Trigonal Ti2MnCoSb2 from first principles

This crystal was modelled from Ti2FeCoSb2 (R3m; itself a constructed crystal) by replacing Fe by Mn.

VASP relaxed the cell in r2SCAN, with PBE PAW potentials (Ti_sv, Mn_pv, Co, Sb), a 500 eV cutoff, Gaussian smearing of 0.1 eV. That geometry also served for LDA (VASP). A copy was also relaxed with PBEsol (Quantum ESPRESSO) and the machine-learned potential SevenNet-0.

Computing times, on virtual CPUs of a shared Intel Xeon server
Method | k-points | One run
r2SCAN (VASP) | 10×10×10 | not given
PBEsol (Quantum ESPRESSO) | 10×10×10 | 4.9 min on 8 CPUs
LDA (VASP) | 10×10×10 | not given
SevenNet-0 | n/a | under 1 s on 1 CPU
PBEsol+DMFT (w2dynamics) | 10×10×10 | not given
One run is the wall time to compute the 6-atom cell from scratch, at fixed geometry with those k-points, plus any analysis of its bands, orbitals and charges, which differs between methods. DMFT's k-points and times are for primitive cells, which can have fewer atoms, and one run covers its bands and all the iterations of its loop.

r2SCAN tends to overstate a metal's moments. The formation energy's elemental references include antiferromagnetic fcc Mn. The density of states is a broadened average over interpolated bands, and can be 20% or more from the value at the Fermi level itself. The spins were started parallel, and another order may lie lower.

Property | Method and value
Formation energy (eV/atom) | PBEsol gives −0.408, SevenNet-0 gives −0.457
Spin moment per atom (μB) | PBEsol gives 0.33, LDA gives 0.33
Volume per atom (Å³) | PBEsol gives 17.13, SevenNet-0 gives 16.94
Bulk modulus (GPa) | SevenNet-0 gives 118
Density of states at E_F (states/eV per atom) | PBEsol gives 0.86, LDA gives 0.93

BEEF-vdW in the program VASP disagrees on the density of states at E_F, giving 0.58 states/eV per atom. Dynamical mean-field theory (PBEsol+DMFT in w2dynamics; U = 7.3 eV and J = 0.88 eV on Co d; U = 6 eV and J = 0.76 eV on Mn d; U = 3.7 eV and J = 0.57 eV on Ti d; a static U of 2 eV on Sb p) describes the paramagnet at 600 K. Such results depend on U and J, and some true Mott insulators stay metals. The paramagnet is a bad metal, in which d electrons of Mn scatter too strongly to form quasiparticles, so it has no mass enhancement. It has unscreened d moments of up to 2.1 μB.

At 0 K, SevenNet-0 finds no imaginary vibration in a supercell of 24 atoms.

data_Ti2MnCoSb2
_symmetry_space_group_name_H-M 'R3m'
_symmetry_Int_Tables_number 160
_cell_length_a 4.238
_cell_length_b 4.238
_cell_length_c 20.842
_cell_angle_alpha 90
_cell_angle_beta 90
_cell_angle_gamma 120
loop_
_atom_site_label
_atom_site_fract_x
_atom_site_fract_y
_atom_site_fract_z
Ti1 0 0 0.9951
Ti2 0 0 0.5048
Mn1 0 0 0.1245
Co1 0 0 0.6239
Sb1 0 0 0.2505
Sb2 0 0 0.7479